Relaxed surfaces of LiCuO2 (P21/c)

Miller indices refer to the conventional cell with roughly a = 12.3 Å, b = 7.7 Å, c = 6.2 Å, beta = 99.2°. A slab's termination, or an adsorbate's site, needn't be the most stable one. Unless it was free, the lattice is the bulk crystal's, which may come from another functional.

A (210) slab (48 Cu, 48 Li and 96 O atoms), relaxed in r2SCAN+U with the first 80 atoms held:
192
Lattice="6.2595 0 0 1.9885 19.589 0 0 0 28.4143" pbc="T T F"
O 4.919 2.1 11.517
O 5.433 11.956 11.57
O 3.098 16.839 11.555
O 5.785 4.49 11.651
O 1.429 7.071 11.658
O 2.655 4.713 11.826
O 6.207 9.32 11.833
O 3.852 14.208 11.8
O 7.763 19.113 11.766
O 1.7 1.976 11.91
O 4.471 6.719 11.872
O 3.077 9.45 11.935
O 2.02 11.664 11.91
O 6.981 14.381 11.936
O 5.945 16.579 11.92
O 4.633 19.309 11.92
Li 4.671 8.522 12.892
Li 5.952 1.125 13.005
Cu 2.933 1.191 12.994
Li 4.718 3.52 13.025
Cu 3.13 6.066 12.994
Li 6.259 6.066 12.994
Li 1.542 8.612 12.962
Cu 3.327 10.941 12.994
Li 6.567 11.007 12.983
Li 2.186 13.407 12.992
Li 5.316 13.415 12.998
Li 4.124 15.86 12.994
Cu 7.254 15.86 12.994
Li 2.932 18.306 12.99
Li 6.062 18.314 12.996
Li 1.588 3.61 13.096
O 4.24 0.468 14.078
O 3.183 2.682 14.053
O 1.789 5.413 14.116
O 4.559 10.156 14.077
O 3.615 12.411 14.068
O 2.303 15.142 14.068
O 7.526 17.34 14.052
O 6.312 2.812 14.155
O 3.605 7.419 14.162
O 6.745 12.608 14.222
O 4.396 17.513 14.188
O 4.83 5.061 14.33
O 6.734 7.642 14.337
O 0.826 0.176 14.418
O 5.15 14.881 14.433
O 1.341 10.032 14.47
Cu 4.758 6.593 15.332
Cu 4.631 11.496 15.325
Li 3.437 13.996 15.327
Cu 0.959 1.748 15.36
Cu 4.088 1.765 15.374
Li 2.822 4.202 15.417
Cu 6.062 4.197 15.35
Cu 1.628 6.702 15.418
Li 3.13 9.099 15.372
Cu 6.259 9.099 15.372
Cu 1.502 11.605 15.411
Cu 6.456 14.001 15.393
Cu 2.171 16.432 15.37
Cu 5.301 16.45 15.383
Cu 4.124 18.893 15.372
Li 7.254 18.893 15.372
O 1.11 3.316 16.311
O 4.919 8.165 16.273
O 5.433 18.022 16.326
O 5.785 10.556 16.407
O 1.429 13.136 16.414
O 5.774 5.59 16.522
O 1.863 0.685 16.556
O 2.655 10.779 16.581
O 4.471 12.784 16.628
O 6.207 15.386 16.589
O 4.993 0.858 16.692
O 3.956 3.056 16.675
O 2.645 5.786 16.676
O 1.7 8.041 16.666
O 3.077 15.516 16.691
O 2.02 17.73 16.666
O 6.257 8.584 7.147
O 5.665 9.848 7.168
O 3.942 13.438 7.181
O 3.291 14.675 7.178
O 4.951 18.045 7.331
O 4.641 0.44 7.353
O 3.01 3.371 7.4
O 1.897 5.638 7.435
Li 4.43 2.266 7.847
Cu 3.329 4.905 8.205
Li 6.699 4.819 8.312
Cu 7.137 9.745 8.281
Cu 4.757 14.651 8.314
Li 6.358 17.285 8.264
Cu 5.181 19.535 8.285
Li 6.16 0.065 8.423
Li 5.283 7.264 8.449
Li 3.623 17.251 8.427
Li 2.072 7.169 8.482
Li 4.05 9.71 8.473
Li 2.853 12.25 8.481
Li 1.672 14.702 8.483
Li 1.917 2.485 8.577
Li 5.939 12.197 8.685
O 4.844 4.252 9.082
O 3.723 6.449 9.23
O 2.344 9.061 9.151
O 1.274 11.32 9.153
O 6.242 13.986 9.183
O 5.12 16.184 9.263
O 2.049 16.345 9.34
O 3.698 18.961 9.319
O 3.533 1.401 9.428
O 4.358 11.424 9.392
O 0.478 1.59 9.546
O 6.777 6.571 9.457
O 6.824 18.579 9.597
O 5.106 8.793 9.718
O 2.723 13.671 9.731
O 1.374 3.935 9.781
Cu 4.701 5.463 10.49
Cu 4.716 0.545 10.59
Cu 6.248 3.031 10.613
Li 3.412 7.877 10.622
Cu 2.165 10.357 10.565
Cu 2.925 15.284 10.614
Cu 6.064 15.28 10.594
Cu 8.04 17.715 10.599
Cu 1.601 0.632 10.656
Li 3.146 3.009 10.738
Cu 1.505 5.523 10.676
Cu 6.431 7.914 10.668
Cu 5.266 10.362 10.656
Cu 4.071 12.8 10.654
Li 7.281 12.857 10.724
Li 4.771 17.739 10.708
Li 4.254 4.888 17.515
Li 3.455 0.069 17.573
Li 6.601 17.164 17.647
Li 2.302 19.54 17.564
Cu 5.274 2.351 17.74
Cu 2.996 7.273 17.679
Li 6.28 12.156 17.664
Li 4.855 14.53 17.685
Li 1.539 14.68 17.689
Cu 3.109 12.065 17.777
Cu 3.235 16.923 17.823
Li 2 2.275 17.897
Li 0.805 4.788 17.907
Li 5.938 7.251 17.87
Li 1.58 9.584 17.854
Li 4.757 9.577 17.904
O 0.319 1.53 18.684
O 5.418 3.878 18.696
O 4.324 6.494 18.654
O 3.185 8.756 18.721
O 1.797 11.281 18.78
O 4.435 16.043 18.825
O 6.504 13.871 18.901
O 6.181 18.786 19.049
O 6.197 8.853 19.134
O 3.242 13.299 19.249
O 3.219 18.222 19.181
O 7.882 15.995 19.341
O 4.704 11.084 19.401
O 3.004 1.416 19.53
O 1.753 3.774 19.706
O 6.842 6.222 19.68
Li 5.086 5.309 19.925
Li 2.911 10.195 19.941
Cu 4.935 17.616 19.87
Li 1.232 0.45 19.951
Cu 1.522 12.762 19.991
Li 3.365 15.083 20.003
Cu 4.541 0.595 20.143
Cu 3.604 7.448 20.105
Cu 6.359 15.242 20.073
Cu 7.908 17.653 20.149
Cu 6.378 2.946 20.183
Cu 6.217 10.375 20.16
Cu 4.807 12.762 20.165
Cu 0.979 7.917 20.321
Cu 3.329 3.031 20.352
Cu 2.019 5.424 20.513
O 4.965 14.415 20.919
O 6.293 16.91 20.918
O 7.904 19.301 20.915
O 4.876 2.22 20.992
O 1.356 9.568 20.982
O 6.362 12.046 20.953
O 3.594 4.682 21.073
O 2.239 7.053 21.352

A (12-1) slab (64 Cu, 64 Li and 128 O atoms), relaxed in r2SCAN+U with the first 112 atoms held:
256
Lattice="12.8187 0 0 4.1711 14.0974 0 0 0 28.5526" pbc="T T F"
Li 11.081 3.581 11.424
O 13.096 3.985 11.509
O 3.776 0.109 11.641
O 12.171 7.166 11.647
Li 6.951 10.91 11.607
Cu 4.856 3.956 11.682
Cu 13.976 7.565 11.841
O 5.9 7.738 11.772
O 14.848 11.096 11.802
Li 11.828 0.577 11.866
Li 5.629 0.896 12.011
O 6.516 4.68 12.036
Cu 7.715 7.954 12.025
O 8.929 11.263 11.988
O 2.89 8.037 12.235
Li 2.086 4.942 12.346
Li 8.495 4.942 12.346
O 9.522 8.168 12.283
Cu 4.171 11.99 12.346
Cu 10.58 11.99 12.346
O 7.467 1.715 12.409
O 1.281 1.846 12.457
Cu 9.274 1.929 12.667
O 10.474 5.203 12.657
Li 11.361 8.987 12.681
O 12.232 12.718 12.705
Li 5.162 9.306 12.826
O 11.089 2.145 12.92
Cu 3.014 2.318 12.851
O 6.313 12.885 12.89
O 4.819 2.717 13.046
Cu 12.134 5.927 13.01
O 13.214 9.774 13.051
Li 14.21 13.07 13.085
O 3.893 5.898 13.183
Li 5.908 6.302 13.268
Cu 15.019 10.112 13.338
Cu 7.984 13.457 13.324
Li 12.871 3.111 13.384
O 13.805 6.554 13.359
O 7.887 6.792 13.438
O 16.225 13.31 13.421
O 6.943 10.118 13.524
Li 6.672 3.372 13.617
Cu 8.758 10.437 13.62
O 3.933 10.663 13.611
O 10.565 10.759 13.712
O 9.644 14.072 13.845
Li 1.043 0.364 13.96
Li 7.452 0.364 13.96
Cu 3.128 7.412 13.96
Cu 9.538 7.412 13.96
O 9.431 0.753 14.074
O 8.51 4.065 14.207
O 2.324 4.162 14.308
Cu 10.317 4.388 14.299
Li 12.403 11.453 14.302
O 12.132 4.706 14.395
O 2.851 1.515 14.498
O 11.189 8.033 14.481
Li 6.205 11.714 14.535
Cu 11.091 1.367 14.595
Cu 4.057 4.713 14.581
O 5.27 8.27 14.56
Li 13.167 8.523 14.651
O 15.182 8.927 14.736
Li 4.866 1.754 14.834
O 5.861 5.051 14.868
Cu 6.941 8.898 14.909
O 14.257 12.108 14.873
O 12.762 1.94 15.029
O 7.986 12.679 14.999
Li 13.913 5.519 15.093
Cu 16.061 12.507 15.068
O 6.844 2.107 15.214
Li 7.715 5.837 15.238
O 8.602 9.622 15.262
Cu 9.801 12.895 15.252
O 4.976 12.979 15.462
O 11.608 13.11 15.51
Cu 2.086 2.834 15.573
Cu 8.495 2.834 15.573
O 9.553 6.656 15.636
Li 4.171 9.883 15.573
Li 10.58 9.883 15.573
O 3.366 6.787 15.684
O 10.146 3.562 15.931
Cu 11.36 6.871 15.894
O 12.559 10.144 15.884
Li 13.446 13.929 15.908
Li 3.076 0.15 16.053
O 4.228 3.729 16.117
O 13.175 7.087 16.147
Cu 5.099 7.259 16.078
Cu 14.22 10.868 16.237
O 11.128 0.618 16.278
Li 12.124 3.914 16.312
O 6.904 7.658 16.272
O 5.979 10.839 16.41
Li 7.994 11.243 16.495
Cu 12.933 0.956 16.565
O 1.32 4.154 16.648
Cu 5.898 4.301 16.551
Li 14.956 8.052 16.611
O 15.89 11.496 16.586
O 9.972 11.733 16.665
O 4.858 0.962 16.751
Cu 6.673 1.281 16.847
O 1.847 1.507 16.838
Li 8.757 8.313 16.844
O 8.48 1.603 16.939
O 7.559 4.916 17.072
O 2.688 0.569 7.292
Cu 4.318 1.185 7.68
O 6.012 1.832 7.754
O 15.252 8.635 7.982
Li 7.965 1.98 8.136
O 3.027 6.062 8.072
Li 1.988 2.085 8.168
O 5.207 12.718 8.182
O 3.797 2.921 8.304
Cu 4.039 9.246 8.423
Cu 6.946 13.207 8.373
O 8.756 13.603 8.425
O 9.956 2.391 8.545
Li 4.857 6.375 8.472
O 5.845 9.495 8.568
Cu 5.552 3.273 8.79
O 6.885 6.436 8.814
Li 14.338 10.057 8.806
Cu 11.675 2.863 8.963
Li 7.722 10.364 8.981
O 13.484 3.14 9.062
Li 2.905 4.509 9.112
Cu 14.917 7.188 9.074
O 3.363 10.925 9.117
Li 0.327 0.021 9.248
O 7.348 3.45 9.214
Cu 8.523 7.101 9.23
O 9.626 10.969 9.236
Li 6.206 0.389 9.291
O 8.229 0.449 9.483
Li 9.289 4.088 9.505
O 11.315 4.618 9.454
O 10.08 7.797 9.52
O 4.367 7.803 9.642
Cu 11.317 11.135 9.555
Cu 5.084 11.53 9.558
Cu 9.979 0.929 9.659
O 11.762 1.177 9.69
O 13.154 11.304 9.682
O 6.907 11.948 9.738
O 1.866 1.03 9.999
O 5.04 4.79 9.955
Cu 12.945 5.168 10.023
Li 11.925 8.177 9.979
Cu 5.95 8.515 10.099
O 1.821 5.76 10.243
O 14.017 8.4 10.195
Li 14.914 12.195 10.162
Li 8.808 12.523 10.212
Li 3.788 1.739 10.298
Cu 6.765 5.416 10.327
O 5.748 1.855 10.472
O 8.579 5.784 10.484
O 7.619 9.112 10.59
Li 9.549 9.474 10.609
Cu 1.038 2.497 10.752
Cu 7.402 2.521 10.785
Li 3.213 9.675 10.871
O 11.52 9.86 10.854
O 10.615 13.13 10.9
Cu 12.38 13.556 11.042
O 14.206 13.815 11.046
O 4.425 13.332 11.105
Li 10.25 6.68 11.182
O 9.12 3.116 11.274
O 3.179 3.347 11.343
Li 4.104 6.861 11.336
O 4.949 10.689 11.253
Cu 13.182 10.498 11.353
Cu 6.164 13.875 11.36
Li 9.511 5.222 17.122
Li 3.036 5.336 17.095
O 10.579 9.064 17.213
Cu 11.649 12.271 17.164
Cu 5.236 12.371 17.182
Li 10.317 2.268 17.524
O 4.476 8.994 17.506
Cu 12.364 9.266 17.456
O 11.277 6.096 17.629
O 14.224 9.604 17.577
O 4.938 6.371 17.701
O 13.337 12.803 17.663
Li 15.353 13.134 17.671
Li 4.149 2.504 17.803
Cu 13.129 6.366 17.896
Cu 6.139 9.655 17.873
O 4.419 13.855 17.939
Li 6.952 6.675 17.994
O 12.168 3.004 18.114
O 7.279 13.606 18.056
Li 3.191 10.198 18.191
Cu 9.026 13.978 18.25
Cu 1.163 3.341 18.276
O 5.883 3.578 18.278
O 2.022 6.82 18.28
Li 9.922 10.545 18.374
O 6.569 0.461 18.506
Cu 7.702 3.815 18.524
O 7.83 10.304 18.513
O 2.933 3.804 18.591
O 9.495 4.057 18.669
O 8.794 7.045 18.724
Li 1.922 0.79 18.778
Cu 10.569 7.553 18.803
Cu 4.136 7.66 18.805
O 11.642 11.39 18.812
O 5.613 11.766 18.879
Li 8.41 0.904 19.036
Li 4.725 4.954 19.012
O 12.251 8.27 18.983
Cu 7.395 12.06 19.017
Li 11.39 4.611 19.109
O 6.392 8.429 19.231
Cu 13.406 11.704 19.196
Li 14.207 8.644 19.349
Cu 8.191 8.666 19.438
O 10.305 1.441 19.488
O 13.189 5.464 19.494
O 9.075 12.601 19.453
Cu 12.125 1.764 19.55
Li 5.995 2.062 19.661
O 15.126 12.183 19.693
O 4.083 1.854 19.759
O 1.049 2.279 19.767
Cu 2.142 5.827 19.84
O 3.227 8.979 19.801
Li 11.114 13.018 19.8
O 7.844 2.695 19.947
O 9.921 8.909 19.879
O 3.874 6.321 20.04
Li 11.778 9.728 20.139
Li 4.365 12.661 20.184
Cu 9.589 3.133 20.318
Cu 3.088 3.175 20.306
O 13.596 10.317 20.405
O 12.874 13.625 20.382
Cu 14.623 13.904 20.35
Li 4.975 9.497 20.523
O 12.173 0.303 20.639
Cu 15.405 10.579 20.702
O 11.147 3.722 20.802
Li 13.097 3.967 20.922
O 2.201 4.52 21.111
O 4.185 11.034 21.191

A (210) slab (48 Cu, 48 Li and 96 O atoms), relaxed in r2SCAN+U with the first 80 atoms held:
192
Lattice="6.2595 0 0 1.9885 19.589 0 0 0 28.3677" pbc="T T F"
O 3.615 0.28 11.738
O 2.303 3.01 11.739
O 1.267 5.208 11.723
O 6.228 7.925 11.748
O 5.171 10.139 11.724
O 6.547 17.613 11.748
O 2.041 10.269 11.826
O 3.777 12.87 11.786
O 5.593 14.876 11.833
O 0.485 0.476 11.892
O 4.396 5.381 11.858
O 6.819 12.518 12
O 2.463 15.099 12.008
O 5.15 2.75 12.103
O 2.815 7.633 12.089
O 3.329 17.489 12.141
Li 3.437 1.864 12.997
Cu 2.171 4.301 13.04
Li 0.994 6.762 13.043
Cu 4.124 6.762 13.043
Cu 2.947 9.205 13.031
Cu 6.077 9.223 13.045
Cu 1.792 11.654 13.021
Cu 6.746 14.05 13.003
Cu 1.988 16.556 13.043
Li 5.118 16.556 13.043
Cu 6.62 18.953 12.996
Cu 0.197 1.869 13.064
Cu 5.301 4.318 13.054
Li 4.811 11.659 13.088
Cu 3.617 14.159 13.089
Cu 3.49 19.062 13.082
O 6.907 15.623 13.944
O 5.433 5.89 13.996
O 3.098 10.774 13.982
O 1.429 1.005 14.085
O 7.773 18.013 14.077
O 3.852 8.142 14.227
O 1.503 13.047 14.193
O 4.471 0.653 14.299
O 6.207 3.254 14.259
O 2.02 5.598 14.337
O 5.945 10.513 14.346
O 4.633 13.243 14.347
O 3.689 15.499 14.337
O 4.643 18.236 14.252
O 3.077 3.384 14.361
O 6.981 8.315 14.362
Li 4.671 2.456 15.318
Li 0 0 15.42
Cu 3.13 0 15.42
Li 1.542 2.546 15.389
Cu 3.327 4.875 15.421
Li 6.567 4.941 15.41
Li 2.186 7.341 15.419
Li 5.316 7.349 15.425
Cu 0.994 9.794 15.42
Li 4.124 9.794 15.42
Li 2.932 12.24 15.416
Li 6.062 12.248 15.422
Li 1.681 14.648 15.431
Cu 4.921 14.714 15.42
Li 6.706 17.043 15.452
Li 3.577 17.133 15.523
O 4.559 4.09 16.504
O 3.615 6.345 16.494
O 2.303 9.076 16.495
O 1.267 11.274 16.479
O 6.228 13.991 16.504
O 5.171 16.205 16.48
O 3.777 18.936 16.542
O 3.605 1.353 16.589
O 6.745 6.542 16.648
O 4.396 11.447 16.614
O 2.041 16.335 16.581
O 0.475 1.576 16.763
O 2.815 13.699 16.844
O 6.819 18.584 16.756
O 1.341 3.966 16.897
O 5.15 8.815 16.859
O 6.022 18.603 7.073
O 2.48 8.902 7.2
O 2.657 1.378 7.376
O 1.333 3.797 7.443
O 6.446 6.222 7.444
O 5.038 8.44 7.436
O 6.918 16.078 7.441
O 3.421 11.267 7.495
O 1.879 13.554 7.573
Cu 4.242 0.648 7.92
Cu 2.891 3.038 8.097
Cu 7.282 17.731 8.1
Cu 1.652 5.474 8.168
Cu 6.615 7.883 8.154
Cu 6.093 3.123 8.264
Cu 3.522 7.899 8.307
Li 4.889 10.2 8.27
Cu 2.067 10.315 8.269
Cu 3.503 12.856 8.314
Cu 2.034 15.254 8.301
Cu 4.646 18.26 8.311
Li 5.299 15.487 8.435
Li 1.151 0.767 8.512
Li 4.954 5.625 8.515
Cu 6.756 12.852 8.542
O 4.473 2.299 8.747
O 7.665 19.431 8.743
O 3.183 4.688 8.878
O 1.918 7.111 8.996
O 6.851 9.484 9.02
O 3.533 14.545 9.094
O 5.066 12.273 9.249
O 2.063 16.799 9.289
O 1.713 11.694 9.428
O 6.367 14.398 9.57
O 0.828 2.186 9.727
O 5.933 4.528 9.742
O 4.536 7.115 9.679
O 3.644 9.527 9.75
O 5.072 16.923 9.667
O 3.911 19.162 9.772
Li 5.436 1.311 10.547
Li 3.507 16.076 10.516
Li 4.205 3.833 10.559
Li 2.93 6.203 10.61
Li 1.793 8.658 10.563
Cu 5.136 13.581 10.648
Li 6.658 16.068 10.555
Li 2.298 18.406 10.558
Cu 0.986 3.721 10.677
Cu 4.874 8.641 10.685
Li 6.678 10.877 10.66
Cu 5.25 18.386 10.737
Li 3.508 11.062 10.811
Li 2.055 13.464 10.803
Li 2.001 1.184 10.907
Li 5.886 6.138 10.853
Li 3.154 3.006 17.64
Cu 4.753 0.532 17.74
Li 3.491 7.968 17.716
Cu 1.817 17.728 17.745
Cu 6.265 3.033 17.803
Cu 1.526 5.525 17.808
Cu 4.646 5.456 17.774
Cu 6.494 7.944 17.782
Cu 2.172 10.368 17.824
Cu 5.345 10.399 17.778
Cu 4.157 12.844 17.769
Li 7.253 12.789 17.797
Cu 2.974 15.289 17.753
Cu 6.061 15.271 17.848
Li 4.816 17.76 17.806
Cu 1.555 0.601 17.93
O 4.888 2.121 18.636
O 5.538 12.008 18.651
O 3.141 16.862 18.699
O 5.754 4.483 18.874
O 1.425 7.051 18.858
O 2.64 4.606 18.961
O 6.271 9.312 18.988
O 3.868 14.237 18.973
O 7.734 19.077 18.952
O 3.126 9.436 19.12
O 4.481 6.71 19.206
O 1.951 11.607 19.202
O 6.931 14.313 19.243
O 5.886 16.568 19.227
O 4.529 19.211 19.188
O 1.406 1.814 19.345
Li 1.622 8.634 19.818
Li 4.372 3.522 19.861
Li 4.717 8.677 19.921
Li 2.397 13.363 19.945
Li 4.174 15.892 19.949
Li 6.182 18.474 19.936
Li 6.355 5.981 19.985
Li 2.974 18.353 19.957
Li 5.827 1.196 20.093
Cu 2.994 6.03 20.097
Li 6.384 10.953 20.088
Li 5.201 13.282 20.098
Cu 7.343 15.877 20.111
Cu 2.928 1.162 20.219
Cu 3.457 10.982 20.182
Li 1.769 3.704 20.526
O 4.357 0.424 20.98
O 3.238 2.704 21.025
O 4.861 10.246 20.984
O 3.723 12.535 20.992
O 1.651 5.595 21.088
O 2.541 15.795 21.24
O 1.948 17.056 21.236

A (021) slab (64 Cu, 64 Li and 128 O atoms), relaxed in r2SCAN+U with the first 113 atoms held:
256
Lattice="12.2487 0 0 -2.0324 14.5604 0 0 0 28.6075" pbc="T T F"
O 9.86 5.609 11.603
Cu 10.51 2.032 11.684
Li 7.423 2.228 11.719
O 6.675 5.985 11.683
Li 9.408 9.341 11.688
Cu 6.414 9.5 11.707
O 3.033 13.339 11.729
Li 3.301 9.717 11.849
O 6.147 12.976 11.756
Cu 4.311 2.452 11.852
O 0.47 6.429 11.865
Li 1.317 2.539 11.986
O 3.561 6.12 12.02
Cu 0.215 9.835 12.011
O -0.151 13.576 12.031
O 5.74 3.481 12.377
O 7.85 10.43 12.397
O 11.734 3.156 12.471
O 8.632 3.689 12.49
Li 8.166 7.102 12.527
Cu 7.217 14.302 12.465
Li 0 0 12.606
Cu 6.124 0 12.606
Cu -1.016 7.28 12.606
Li 5.108 7.28 12.606
Cu 3 0.258 12.747
Li 2.05 7.459 12.684
O 1.584 10.871 12.722
O -1.518 11.405 12.741
O 2.366 4.131 12.815
O 4.477 11.079 12.835
O 10.368 0.984 13.18
Cu 10.002 4.725 13.201
O 6.655 8.44 13.191
Li 8.9 12.021 13.226
O 9.747 8.131 13.347
Li 6.915 4.843 13.362
Cu 5.906 12.108 13.36
O 7.183 1.222 13.483
O 4.069 1.584 13.456
Cu 3.803 5.06 13.505
Li 0.809 5.22 13.524
O 3.541 8.575 13.529
Li 2.793 12.332 13.492
Cu -0.293 12.529 13.528
O 0.357 8.952 13.609
O 0.978 1.58 13.802
O 11.226 5.926 13.865
O 7.342 13.137 13.892
Li 8.674 2.471 14.115
Cu 7.725 9.66 14.071
O 1.076 13.623 14.145
Li 5.616 2.62 14.241
Cu 11.741 2.62 14.241
O 5.231 5.985 14.199
Cu 4.6 9.9 14.241
Li 10.724 9.9 14.241
O 8.124 6.177 14.336
O 3.969 13.816 14.283
Li 2.558 2.769 14.367
Cu 1.475 10.141 14.411
O 1.858 6.663 14.59
O 10.223 13.875 14.616
O 10.255 3.66 14.679
O 8.844 10.849 14.872
Li 10.424 0.02 14.957
Cu 7.43 0.18 14.976
O 7.163 3.656 15.025
O 4.049 4.018 14.998
Cu 9.494 7.272 14.954
Li 6.407 7.468 14.989
O 5.659 11.225 14.953
Li 4.317 0.397 15.119
Cu 3.294 7.692 15.121
O -0.546 11.669 15.134
Cu 1.231 0.515 15.28
O 0.865 4.256 15.301
Li 0.301 7.779 15.256
O 2.545 11.36 15.29
O 4.723 8.721 15.647
O 8.867 1.109 15.667
Cu 8.233 4.982 15.735
O 10.718 8.396 15.74
O 7.616 8.929 15.759
Li 7.15 12.342 15.797
Cu 5.108 5.24 15.876
Li 11.233 5.24 15.876
Li 4.092 12.52 15.876
Cu 10.216 12.52 15.876
O 2.6 1.551 15.992
O 11.747 2.084 16.011
Cu 1.984 5.498 16.017
Li 1.034 12.699 15.954
O 5.493 1.759 16.104
O 1.35 9.371 16.084
Li 9.916 2.701 16.495
O 9.352 6.224 16.45
Cu 8.986 9.965 16.471
O 5.639 13.68 16.461
Cu 6.922 2.788 16.63
Li 5.899 10.083 16.632
O 8.73 13.371 16.617
O 3.053 6.824 16.726
Li 3.809 3.012 16.762
Cu 0.723 3.208 16.797
O 6.167 6.462 16.753
Cu 2.786 10.3 16.775
Li -0.208 10.46 16.794
O 2.525 13.815 16.799
O -0.66 14.192 16.879
O -0.038 6.82 17.072
O 10.21 11.166 17.135
O 8.358 3.817 17.162
O 5.99 3.68 7.855
O -0.022 3.616 8.13
O 7.179 10.198 8.064
O 1.682 10.902 8.205
O 1.668 1.692 8.43
Cu 7.415 4.352 8.521
Li 4.494 4.674 8.522
O 6.499 7.766 8.495
Cu 2.657 0.182 8.583
Cu 8.113 8.588 8.641
Li 6.18 12.043 8.612
Li 10.696 4.57 8.656
O 9.626 9.469 8.659
Cu 8.786 11.083 8.695
Li 0.081 11.996 8.662
O -0.843 13.76 8.728
O 4.314 1.027 8.848
O 0.653 8.436 8.8
Cu 3.012 11.945 8.84
Cu 1.053 4.789 8.914
O 8.026 12.717 8.956
Li 5.673 2.298 9.145
O 8.956 5.162 9.096
O 10.383 11.731 9.147
Cu 0.041 2.144 9.236
O 4.556 12.845 9.188
Cu 5.938 9.388 9.289
O 1.633 13.288 9.321
O -0.41 6.018 9.379
Li -0.854 9.479 9.392
Cu 1.995 9.516 9.35
Li 9.154 2.013 9.521
O 2.545 5.672 9.469
Li 2.92 2.446 9.627
O 5.249 5.893 9.704
Cu 9.322 13.871 9.663
O 3.521 10.444 9.76
O 7.686 3.163 9.896
Li 9.952 6.678 9.926
O 10.751 2.903 10.039
Cu 6.74 6.823 10.058
Cu 0.684 7.281 10.199
Cu 2.804 14.411 10.169
O 4.488 3.4 10.284
Li 3.699 7.137 10.267
O 8.348 7.737 10.294
Li 5.462 14.118 10.296
O 1.504 3.625 10.366
O 6.173 10.773 10.409
Li 1.536 0.015 10.525
O 12.132 0.77 10.458
O -0.033 10.916 10.567
Cu 8.76 4.413 10.786
O 2.122 8.337 10.773
O 5.141 8.558 10.795
Li 4.563 11.842 10.911
Li 7.575 12.033 10.909
O 6.182 0.843 10.951
O 9.129 0.913 11.034
Cu 5.529 4.695 11.034
Cu -1.611 11.774 10.961
Li -0.494 4.755 11.09
Cu 2.513 4.895 11.146
Li 1.289 12.333 11.228
O 2.839 1.415 11.348
O -1.043 8.656 11.345
O 9.254 12.918 11.359
Li 7.927 7.467 17.238
O 4.253 11.226 17.24
Cu 8.698 0.35 17.37
Li 11.709 0.553 17.397
Cu 5.648 0.556 17.498
O 1.956 4.417 17.518
O 4.95 4.517 17.539
Cu 10.72 7.834 17.505
Li 1.641 7.952 17.452
Li 4.48 7.952 17.623
Cu 2.485 0.803 17.71
O 7.073 11.436 17.663
O 11.263 4.485 17.824
O 9.209 8.846 17.919
O 0.889 11.857 17.952
O 9.772 1.57 18.201
O 6.732 1.891 18.223
Li 9.453 5.194 18.227
Cu 6.409 5.397 18.233
Cu 8.488 12.49 18.206
Li 5.385 12.584 18.242
O 3.008 9.24 18.266
Cu 2.471 12.75 18.298
O 0.516 2.382 18.433
Li 3.444 5.526 18.378
Cu 0.205 5.64 18.532
O 3.6 1.958 18.581
Li -0.629 13.001 18.595
O 7.902 6.287 18.805
O 5.577 9.293 18.761
O 3.884 13.799 18.764
Li 8.422 2.98 18.95
O -0.455 9.726 18.873
O 9.737 13.658 18.917
Li 2.405 3.346 19.144
O 6.533 14.191 19.094
Cu 11.215 3.189 19.152
Cu 7.098 10.296 19.156
Cu 4.104 10.447 19.235
O 10.798 7.223 19.251
Cu 1.072 10.593 19.308
O 2.246 0.045 19.39
Li 5.11 3.025 19.449
Li 10.273 10.743 19.366
O 1.154 6.687 19.634
Li 6.874 0.596 19.743
Li 0.576 0.964 19.733
O 4.28 7.117 19.668
Cu 0.044 8.171 19.733
O 2.622 11.515 19.721
O 8.399 11.459 19.724
Cu 9.953 0.643 19.784
O 9.749 4.058 19.814
Li 8.87 7.924 19.831
O 3.705 4.446 19.94
O 6.452 4.463 19.865
Cu 3.892 0.707 19.992
Li 2.621 7.945 20
Cu 5.84 8.041 20.095
O 5.138 11.682 20.068
O 11.214 1.8 20.371
O 7.329 9.018 20.42
O 5.403 1.449 20.527
Cu 4.914 5.565 20.516
O 1.285 9.232 20.495
O -1.108 12.195 20.462
Li 6.831 12.631 20.483
Cu 7.675 5.64 20.609
Li 10.327 5.661 20.633
Li 3.592 12.853 20.717
Cu 9.663 13.107 20.661
Li 0.399 13.217 20.943
O 2.086 13.932 21.147
O 8.175 13.989 21.123
O 8.895 6.634 21.265
O 6.097 6.686 21.32
